Relaxed surfaces of CuLi3Ga4Si8O24 (C2)

Miller indices refer to the conventional cell with roughly a = 9.6 Å, b = 8.7 Å, c = 10.6 Å, beta = 110.9°. A slab's termination, or an adsorbate's site, needn't be the most stable one. Unless it was free, the lattice is the bulk crystal's, which may come from another functional.

A (110) slab (2 Cu, 8 Ga, 6 Li, 48 O and 16 Si atoms), relaxed in r2SCAN with the first 36 atoms held:
80
Lattice="6.4421 0 0 2.7281 10.2058 0 0 0 26.2042" pbc="T T F"
O 6.125 2.986 10.793
O 7.482 8.092 10.785
O 2.133 1.06 10.881
O 2.83 3.604 10.897
O 3.49 6.159 10.883
O 4.209 8.721 10.905
Li 5.642 4.973 11.502
Li 7.007 10.071 11.5
Si 2.634 2.287 11.826
Si 3.99 7.389 11.821
O 6.236 0.318 11.882
O 7.597 5.417 11.866
O 5.375 6.897 12.442
O 4.018 1.794 12.45
Ga 5.878 2.174 12.491
Ga 7.237 7.279 12.486
O 1.442 2.605 12.916
O 2.786 7.741 12.886
O 5.697 3.983 13.291
O 7.046 9.095 13.288
Ga 1.254 4.418 13.712
O 3.127 4.761 13.725
Ga 2.614 9.53 13.717
O 4.474 9.907 13.769
O 5.974 1.182 14.334
O 7.303 6.267 14.305
Si 4.509 4.297 14.383
Si 5.864 9.417 14.386
Li 1.487 1.626 14.704
Cu 2.996 6.69 14.86
O 3.64 0.436 15.332
O 4.306 2.987 15.316
O 5.007 5.52 15.343
O 5.674 8.096 15.31
O 1.017 3.607 15.412
O 2.348 8.758 15.437
O 5.361 0.704 6.995
O 6.742 5.778 6.989
O 3.894 6.054 7.273
O 2.522 1.062 7.355
Ga 0.647 1.014 7.676
Ga 2.028 6.098 7.667
Si 4.045 0.871 7.94
Si 5.408 5.934 7.908
O 6.947 2.734 8.301
O 8.291 7.833 8.261
Cu 3.825 8.266 8.597
O 4.335 2.268 8.835
Li 2.357 3.113 8.808
O 5.688 7.375 8.776
O 5.324 4.729 9.04
O 6.674 9.83 9.028
O 0.397 0.01 9.211
Si 5.693 3.147 9.241
O 1.835 5.059 9.175
Si 7.052 8.26 9.23
Si 0.912 0.018 10.718
Si 2.277 5.116 10.703
Si 4.86 1.475 15.506
Si 6.22 6.582 15.498
O 5.308 1.538 17.032
Si 1.452 3.453 16.964
O 6.673 6.644 17.023
Si 2.81 8.572 16.984
O 1.83 1.881 17.18
O 3.2 6.995 17.197
Li 4.78 3.473 17.385
O 2.805 4.342 17.372
Li 6.146 8.579 17.386
O 4.169 9.449 17.381
O 6.63 3.868 17.891
O 7.992 8.971 17.922
Si 1.73 0.643 18.275
Si 3.093 5.733 18.274
Ga 5.121 0.484 18.535
Ga 6.488 5.578 18.52
O 3.248 0.46 18.875
O 4.614 5.548 18.866
O 0.406 0.804 19.213
O 1.768 5.898 19.208

A (10-2) slab (5 Cu, 20 Ga, 15 Li, 120 O and 40 Si atoms), relaxed in r2SCAN with the first 72 atoms held:
200
Lattice="8.6174 0 0 0 18.3842 0 0 0 26.7753" pbc="T T F"
O 0.01 1.527 11.113
O 4.296 6.122 11.117
O 0.023 10.717 11.131
O 4.293 15.31 11.11
O 5.026 3.713 11.938
O 2.25 3.901 11.89
Si 0.784 4.536 11.906
O 7.895 8.301 11.942
O 2.055 8.486 11.889
Si 3.517 9.129 11.911
O 2.238 13.091 11.891
Si 0.776 13.73 11.91
O 7.883 17.504 11.94
O 2.042 17.735 11.862
Si 3.524 18.336 11.899
O 4.985 12.9 11.963
O 0.676 15.34 12.231
Si 7.826 0.728 12.283
O 6.364 1.37 12.306
O 3.587 1.556 12.252
Si 5.093 5.32 12.288
O 6.558 5.956 12.305
O 0.717 6.143 12.257
Si 7.833 9.905 12.295
O 6.351 10.506 12.332
O 3.574 10.737 12.255
Si 5.085 14.511 12.285
O 6.547 15.149 12.304
O 8.604 3.735 13.077
O 4.319 8.33 13.081
O 8.602 12.931 13.085
O 4.332 17.524 13.063
Li 2.083 2.348 13.39
Ga 5.15 2.354 13.385
Li 2.212 6.945 13.388
Ga 7.763 6.945 13.388
Li 2.083 11.543 13.386
Ga 5.15 11.537 13.39
Cu 2.429 16.138 13.388
Ga 7.756 16.138 13.388
O 8.602 0.96 13.691
O 4.319 5.561 13.694
O 8.604 10.156 13.698
O 4.332 14.751 13.712
O 6.351 3.385 14.443
O 3.574 3.154 14.52
Si 7.833 3.986 14.48
O 0.717 7.748 14.518
O 6.558 7.935 14.471
Si 5.093 8.57 14.487
O 3.587 12.335 14.523
O 6.364 12.521 14.469
Si 7.826 13.163 14.492
O 0.676 16.935 14.544
O 6.547 17.126 14.472
Si 5.085 17.764 14.49
O 4.985 0.991 14.812
O 7.895 5.59 14.833
O 5.026 10.178 14.838
O 7.883 14.771 14.836
Si 0.776 0.161 14.865
O 2.238 0.799 14.884
Si 3.517 4.762 14.864
O 2.055 5.404 14.887
Si 0.784 9.355 14.869
O 2.25 9.99 14.885
Si 3.524 13.939 14.876
O 2.042 14.54 14.913
O 0.023 3.174 15.644
O 4.296 7.769 15.658
O 0.01 12.364 15.662
O 4.293 16.965 15.665
O 4.719 4.447 6.939
O 6.513 6.541 6.906
O 6.486 10.87 6.912
O 4.856 13.473 6.918
O 6.557 15.697 6.91
O 8.066 18.238 6.915
O 6.275 2.01 7.004
O 8.265 8.729 7.028
Ga 8.099 7.053 7.63
Si 7.314 1.037 7.701
Si 5.475 5.656 7.69
Si 5.58 14.697 7.676
Si 7.431 9.895 7.778
Ga 5.53 12.069 7.824
O 0.236 5.272 7.928
O 4.056 9.448 7.852
Ga 7.508 16.839 7.912
O 3.767 0.188 8.018
Ga 5.221 3.087 7.998
O 0.592 13.955 8.007
Cu 2.403 8.85 8.321
Li 1.97 12.807 8.286
Li 2.364 17.451 8.31
Li 1.782 3.871 8.463
O 8.444 10.955 8.528
O 8.354 1.951 8.572
O 4.449 6.538 8.584
O 4.569 15.62 8.559
O 6.569 13.754 8.728
O 6.407 0.027 8.799
O 6.403 4.655 8.855
O 6.483 9.194 8.968
Si 4.788 0.434 9.149
Si 8.159 14.222 9.104
Si 4.908 9.649 9.164
Si 7.948 5.156 9.274
O 3.505 4.263 9.396
O 3.413 13.482 9.432
O 0.814 18.095 9.395
O 0.897 8.84 9.473
O 5.023 11.313 9.496
O 7.926 15.871 9.479
O 2.114 2.121 9.649
O 4.979 2.075 9.565
Si 0.757 1.292 9.69
Si 3.499 5.86 9.732
O 7.817 6.747 9.653
Si 0.794 10.446 9.726
O 2.171 11.24 9.689
Si 3.525 15.055 9.693
O 2.178 15.906 9.658
O 2.015 6.404 9.806
O 8.534 4.269 10.497
O 4.421 8.916 10.548
O 8.449 13.484 10.561
O 4.478 18.076 10.579
Ga 0.875 16.744 10.74
Ga 3.41 2.943 10.766
Ga 0.859 7.502 10.796
Li 6.368 7.531 10.771
Ga 3.429 12.145 10.755
Cu 6.734 12.167 10.829
Li 6.502 2.741 10.909
Li 6.263 16.608 10.937
Li 6.263 15.667 15.838
Cu 6.734 1.724 15.947
Li 6.502 11.15 15.867
Ga 3.429 1.746 16.02
Ga 0.859 6.389 15.979
Li 6.368 6.36 16.004
Ga 3.41 10.948 16.009
Ga 0.875 15.531 16.035
O 8.449 0.407 16.214
O 4.421 4.975 16.227
O 4.478 14.199 16.196
O 8.534 9.622 16.278
Si 0.794 3.445 17.05
O 2.015 7.487 16.969
Si 3.499 8.031 17.044
O 2.171 2.651 17.086
O 7.817 7.144 17.123
O 2.114 11.77 17.126
Si 0.757 12.598 17.085
O 2.178 16.369 17.117
Si 3.525 17.22 17.082
O 4.979 11.815 17.21
O 3.413 0.409 17.343
O 5.023 2.577 17.279
O 0.897 5.051 17.302
O 7.926 16.404 17.296
O 3.505 9.628 17.379
O 0.814 14.181 17.381
Si 7.948 8.735 17.502
Si 4.908 4.241 17.611
Si 4.788 13.456 17.627
Si 8.159 18.053 17.671
O 6.483 4.697 17.807
O 6.403 9.236 17.92
O 6.569 0.136 18.047
O 6.407 13.864 17.977
O 8.444 2.935 18.247
O 4.449 7.352 18.192
O 8.354 11.94 18.203
O 4.569 16.655 18.217
Li 1.782 10.02 18.312
Li 1.97 1.084 18.49
Cu 2.403 5.041 18.455
Li 2.364 14.824 18.465
O 0.236 8.619 18.847
Ga 5.221 10.804 18.778
O 3.767 13.703 18.758
O 0.592 18.32 18.768
O 4.056 4.443 18.924
Ga 7.508 15.436 18.863
Ga 5.53 1.822 18.951
Si 7.431 3.996 18.998
Ga 8.099 6.838 19.145
Si 5.475 8.235 19.086
Si 7.314 12.854 19.074
Si 5.58 17.579 19.1
O 8.265 5.162 19.748
O 4.719 9.443 19.836
O 6.275 11.881 19.772
O 4.856 0.418 19.857
O 6.486 3.021 19.863
O 6.513 7.35 19.869
O 8.066 14.037 19.861
O 6.557 16.578 19.865

A (11-1) slab (2 Cu, 8 Ga, 6 Li, 48 O and 16 Si atoms), relaxed in r2SCAN with the first 36 atoms held:
80
Lattice="6.4421 0 0 2.0496 10.6655 0 0 0 27.0071" pbc="T T F"
O 6.652 6.553 11.275
Li 2.165 7.129 11.316
O 1.441 0.292 11.519
Si 1.94 1.839 11.564
O 2.425 5.02 11.678
O 4.997 4.08 11.762
Ga 7.007 4.684 11.857
Si 2.262 9.995 11.969
Si 5.55 7.483 12.068
Ga 5.187 2.136 12.168
O 0.736 2.745 12.225
O 3.326 1.801 12.355
Si 3.814 4.982 12.465
O 4.318 6.529 12.521
Li 5.642 10.356 12.713
O 5.548 0.263 12.751
O 2.83 8.89 13.02
O 6.125 8.327 13.296
O 6.74 5.059 13.704
O 3.624 4.447 13.987
O 5.254 2.375 14.237
Cu 0.946 3.043 14.441
O 2.133 6.814 14.49
Si 2.634 8.362 14.542
O 1.077 0.813 14.643
O 5.697 10.594 14.744
Ga 5.646 0.527 14.832
Si 7.34 5.87 14.946
Si 4.183 3.336 15.035
Ga 5.878 8.658 15.149
O 7.884 9.255 15.243
O 4.018 8.325 15.338
Si 2.459 0.82 15.448
O 2.957 2.373 15.516
Li 4.279 6.205 15.69
O 6.236 6.795 15.737
O 2.838 7.006 7.153
O 0.755 2.456 8.023
Cu 1.263 0.613 8.168
O 2.63 4.435 8.23
Ga 2.16 8.397 8.205
O 7.897 10.143 8.179
Si 3.146 5.985 8.396
O 3.805 9.285 8.578
O 6.293 8.004 8.699
Li 5.539 2.962 9.023
Si 1.584 3.433 8.966
O 4.645 5.871 8.974
Ga 6.43 6.262 9.357
O 2.069 6.792 9.432
Si 5.157 8.973 9.378
Si 7.366 10.662 9.625
O 6.91 4.433 9.742
O 5.77 10.45 9.656
O 2.287 2.526 10.129
O 5.545 1.467 10.27
O 7.984 9.429 10.655
O 4.877 8.417 10.912
O 1.509 4.915 16.117
O 4.938 3.884 16.339
O 5.334 1.184 16.723
O 2.176 0.203 16.924
O 5.98 8.897 17.23
Si 5.539 2.65 17.377
O 0.683 2.9 17.506
O 4.332 6.576 17.527
Si 1.255 4.415 17.68
Ga 6.416 7.083 17.657
Li 7.398 10.292 17.959
O 1.76 7.419 18.117
Si 4.907 9.898 18.057
O 6.458 5.321 18.317
O 2.603 4.295 18.474
Si 3.299 7.356 18.616
O 3.784 8.927 18.729
O 4.836 3.086 18.771
Ga 4.322 4.96 18.753
O 3.742 0.109 19.028
Li 3.427 1.912 19.229
O 3.745 6.386 19.858

A (111) slab (3 Cu, 12 Ga, 9 Li, 72 O and 24 Si atoms), relaxed in r2SCAN with the first 44 atoms held:
120
Lattice="6.4421 0 0 -3.0356 13.2908 0 0 0 28.2651" pbc="T T F"
O 1.834 3.821 11.645
O 3.705 9.373 11.59
O 3.616 12.214 11.845
O 1.718 6.69 11.941
O -0.067 1.887 12.233
O -1.555 7.19 12.342
O 1.283 11.088 12.378
Li -0.87 12.434 12.379
Si 4.669 5.585 12.528
Ga 1.932 2.074 12.809
O -0.388 4.86 12.846
Si 4.305 8.622 12.868
O 3.805 2.371 12.981
Si 2.515 11.918 13.032
Ga 1.473 5.176 13.064
Si 5.187 1.653 13.345
Li 1.243 8.105 13.5
O -0.902 9.451 13.511
O 4.984 0.059 13.557
O 3.464 5.397 13.634
O 1.695 0.562 13.932
O 3.2 8.327 14.049
O 1.54 3.431 14.198
O 3.09 11.194 14.334
O 1.283 6.406 14.623
O -0.206 11.691 14.715
O 5.685 2.285 14.766
Cu 3.674 3.545 14.887
Si -0.402 10.093 14.92
Ga 3.293 6.589 15.205
O 0.983 9.365 15.241
Si -0.773 13.125 15.236
Si 0.469 3.144 15.414
O -1.289 6.899 15.427
Ga 2.842 9.683 15.455
Si 0.1 6.177 15.744
O 3.49 0.665 15.898
O -0.09 4.577 15.942
Li 2.607 12.619 15.891
O -1.594 9.864 16.032
O 3.026 5.102 16.364
O -1.88 12.84 16.42
O 2.938 7.943 16.62
O 1.04 2.419 16.716
Li 5.282 0.769 6.545
O 3.093 12.512 7.166
O 0.655 1.511 7.323
O 1.179 6.321 7.342
O 4.672 2.241 7.44
O -0.843 12.166 7.422
O 0.829 10.253 7.77
O 4.763 6.429 7.875
Si 1.155 0.048 8.017
Li 3.013 2.647 8.049
Si -0.394 2.604 8.138
O -0.181 4.229 8.079
Ga 2.413 11.155 8.066
Si -0.117 5.845 8.217
Ga 2.799 6.174 8.273
Cu -1.837 8.25 8.3
Si -0.54 10.876 8.326
O -2 10.095 8.536
O 2.516 0.851 8.753
O 2.613 4.521 9.036
O 2.578 7.499 9.521
O -2.443 12.68 9.453
O -0.034 2.265 9.681
O 0.175 6.403 9.759
O 2.251 10.766 9.885
O -0.332 11.058 10.101
Si 3.238 1.021 10.188
O 3.67 2.586 10.194
O 4.552 0.173 10.524
Si 3.022 4.017 10.516
Si 1.317 7.321 10.527
Ga -2.411 10.861 10.513
Ga -0.065 0.683 10.686
O 0.73 8.83 10.941
Si 1.024 10.403 10.884
Li -0.16 3.592 11.133
O 4.194 4.953 11.106
O 2.078 0.812 11.326
O 2.67 10.928 16.936
Li -1.53 8.161 17.144
O 0.594 6.77 17.172
O 4.074 2.954 17.349
Si 3.842 1.351 17.375
O 0.126 11.531 17.464
Ga -1.671 11.039 17.561
Ga 0.875 0.856 17.806
Si 3.476 4.469 17.779
Si 1.757 7.726 17.762
Si 1.39 10.717 17.929
O 5.218 0.693 18.074
O 1.048 9.145 18.053
O 2.664 0.937 18.408
Li 0.452 3.699 18.454
O 4.653 5.338 18.534
O -1.745 9.468 18.566
O 2.187 4.316 18.754
O -2.239 12.247 18.894
O 2.167 7.259 19.241
O 1.869 11.085 19.422
O 0.5 1.803 19.497
Si 5.541 1.067 19.853
Ga 1.921 5.619 20.08
Si 4.936 5.95 20.102
Si -1.478 9.224 20.146
Si 3.252 11.636 20.079
O -1.52 7.594 20.249
Ga 2.677 0.994 20.319
O 4.277 1.91 20.31
Li 1.545 9.174 20.26
O 0.048 5.439 20.375
O -0.129 9.757 20.822
O 3.745 10.243 20.817
O 2.701 13.024 20.76
O 3.596 5.467 20.912
Cu -0.349 11.579 21.219
O -0.906 13.257 21.585
